Relaxed structures: F-43m AlSb(110) on F-43m BeSe(110)

2 cells of AlSb(110) on 3 of BeSe(110), with [001] along [1-1-2]; the film is strained by +2.4% and +2.4% in the plane and −1.4% along its normal. The learned potential PET-MAD placed the film on the substrate, for up to three pairs of terminations. DFT then relaxed up to 6 Å on each side of the interface, with the rest of the substrate held and the rest of the film rigid, and the same atoms of each slab alone.

The strained slab of F-43m AlSb(110) alone (22 Al and 22 Sb atoms), relaxed in r2SCAN+rVV10:
44
Lattice="3.6455 5.1555 0 -7.291 5.1555 0 0 0 35.84" pbc="T T F"
Sb -0.57 3.354 6.963
Sb -4.215 5.932 6.963
Al 1.975 3.087 7.734
Al -1.671 5.665 7.734
Al -1.386 2.2 9.246
Al -5.032 4.777 9.245
Sb 3.19 4.804 9.335
Sb -0.455 7.382 9.336
Sb -0.486 3.471 11.455
Al 2.236 3.454 11.48
Sb -4.132 6.048 11.455
Al -1.41 6.031 11.48
Al -1.406 2.168 13.617
Al -5.052 4.746 13.617
Sb 3.168 4.771 13.618
Sb -0.477 7.349 13.618
Sb -0.477 3.482 15.768
Al 2.239 3.457 15.767
Al -1.406 6.035 15.767
Sb -4.123 6.06 15.768
Al -1.406 2.168 17.916
Al -5.052 4.746 17.916
Sb 3.168 4.771 17.917
Sb -0.477 7.349 17.917
Sb -0.477 3.482 20.066
Al 2.239 3.457 20.066
Al -1.406 6.035 20.066
Sb -4.123 6.06 20.066
Al -1.406 2.168 22.215
Al -5.052 4.746 22.215
Sb 3.168 4.771 22.216
Sb -0.477 7.349 22.216
Al 2.233 3.448 24.356
Sb -0.489 3.463 24.377
Sb -4.134 6.041 24.377
Al -1.413 6.026 24.356
Sb 3.19 4.8 26.492
Sb -0.455 7.378 26.492
Al -1.39 2.191 26.591
Al -5.035 4.769 26.591
Al 1.967 3.088 28.09
Al -1.678 5.666 28.09
Sb -0.571 3.362 28.857
Sb -4.217 5.94 28.857
